Relaxed structures from a DFT study of one Rh atom on free-standing graphene with a single C vacancy, at 2% biaxial tension

They can include metastable forms and reference structures, such as a clean host or a free molecule. Learned potentials proposed many of the starting structures, and made any amorphous part.

A slab (C71Rh, net moment 3 μB), relaxed in r2SCAN+rVV10:
72
Lattice="15.0231 0 0 -7.5115 13.0104 0 0 0 14" pbc="T T F"
C 7.51 0.001 6.336
C 7.51 1.446 6.344
C -2.508 5.793 6.336
C -0.002 5.797 6.339
C 2.505 5.793 6.336
C 5.006 5.783 6.344
C 10.014 5.783 6.344
C -1.254 6.513 6.331
C 1.25 6.513 6.331
C 3.754 6.506 6.336
C 11.265 6.506 6.336
C -3.75 7.945 6.337
C 3.747 7.944 6.336
C -1.251 7.953 6.326
C 1.248 7.953 6.326
C -2.5 8.671 6.331
C -0.002 8.674 6.325
C 2.496 8.671 6.331
C -2.494 10.113 6.339
C -0.002 10.117 6.326
C 2.49 10.113 6.339
C -1.248 10.84 6.331
C 1.244 10.839 6.331
C -1.244 12.285 6.337
C 1.241 12.286 6.336
C 5.026 0 6.358
C 9.993 0 6.356
C 5.014 1.446 6.369
C 10.005 1.446 6.367
C 3.757 2.171 6.402
C 6.259 2.17 6.352
C 8.76 2.17 6.351
C 11.262 2.171 6.4
C 3.758 3.622 6.369
C 6.259 3.616 6.353
C 8.76 3.616 6.352
C 11.261 3.622 6.367
C -1.264 3.651 6.392
C 1.261 3.651 6.393
C 5.007 4.339 6.352
C 7.509 4.338 6.351
C 10.012 4.339 6.351
C -2.516 4.356 6.356
C -0.002 4.36 6.373
C 2.512 4.356 6.357
C 7.51 5.781 6.353
C 6.258 6.504 6.352
C 8.762 6.504 6.352
C 6.253 7.944 6.369
C 8.766 7.944 6.369
C -4.999 8.657 6.358
C 4.995 8.657 6.358
C 7.51 8.671 6.402
C -4.984 10.093 6.394
C 4.98 10.093 6.393
C -3.739 10.832 6.375
C 3.735 10.832 6.374
C -3.721 12.279 6.394
C 3.718 12.279 6.392
C 2.519 1.456 6.495
C 12.501 1.456 6.493
C -1.27 2.219 6.514
C 1.266 2.219 6.515
C 7.51 10.101 6.495
C -6.226 10.804 6.517
C 6.222 10.804 6.515
C -4.959 13 6.516
C 4.955 13 6.514
C -0.002 1.611 6.702
C -6.119 12.206 6.704
C 6.115 12.206 6.702
Rh 15.02 0.002 7.675
